Relaxed point defects in Cu3Pd4Al9 (P-3m1)

Each is one defect in a periodic cell, named by the atoms that it adds and removes. Nearby atoms may have rearranged, and its site needn't be the most stable one. Unless it was free, the lattice is the bulk crystal's, which may come from another functional.

One interstitial He atom (Al36Cu12HePd16), relaxed in r2SCAN with the lattice free:
65
Lattice="4.2052 7.2836 0 0 0 15.5242 0 -14.5673 -15.5242" pbc="T T T"
Al 2.104 -10.887 -12.88
Al 4.174 -7.303 -12.88
Al 2.104 -8.498 -11.315
Al 4.17 -4.835 -11.319
Al 0.007 -9.709 -9.522
Al 2.104 -6.076 -9.522
Cu 2.104 -8.498 -8.705
Cu 4.199 -4.851 -8.718
Al 2.104 -3.642 -7.766
Cu 0.005 -9.71 -6.827
Cu 2.104 -6.073 -6.827
Al 2.104 -8.498 -6.009
Al 4.204 -4.854 -6.014
Pd 0.003 -7.284 -5.213
Pd 2.104 -3.642 -5.207
Al 0.003 -9.711 -4.222
Al 2.104 -6.071 -4.222
Al 0.003 -7.285 -2.675
Al 2.104 -3.642 -2.675
Pd 0 -9.713 -1.691
Pd 2.104 -6.068 -1.691
Pd 0.004 -2.429 -1.691
Pd 2.104 1.214 -1.71
Al 0.004 -12.141 -0.969
Al 2.104 -8.498 -0.981
Al 0 -4.857 -0.969
Al 2.104 -1.212 -0.969
Cu 2.104 -10.917 -0.017
Cu 0.009 -7.288 -0.017
Cu 4.2 -7.288 -0.017
Cu 2.104 -3.642 -0.024
Al 2.104 -6.063 0.94
Al 0.008 -2.432 0.94
Al 4.201 -2.432 0.94
Al 2.104 1.214 0.887
Pd 0.007 -12.142 1.666
Pd 2.104 -8.498 1.654
Pd 2.104 -1.208 1.666
Pd 4.202 2.425 1.666
Al 0.035 -7.303 2.644
Al 2.104 -3.642 2.637
He 2.104 1.214 3.488
Al 0.039 -4.835 4.205
Al 2.104 -1.257 4.205
Pd 0.001 -7.284 5.194
Pd 2.104 -3.642 5.2
Pd 0.002 0 5.194
Pd 2.104 3.641 5.194
Al 4.202 4.859 6.003
Al 2.104 1.214 6.076
Cu 0.01 -4.851 6.806
Cu 2.104 -1.223 6.806
Al 0 -7.283 7.754
Al 0.003 0.001 7.754
Al 2.104 3.64 7.754
Cu 2.104 1.214 8.723
Cu 4.204 4.857 8.697
Al 0.004 -4.854 9.51
Al 2.104 -1.217 9.51
Pd 0.001 -0.001 10.311
Pd 2.104 3.643 10.311
Al 0 -2.427 11.302
Al 2.104 1.214 11.3
Al 0.001 -0.001 12.849
Al 2.104 3.643 12.849
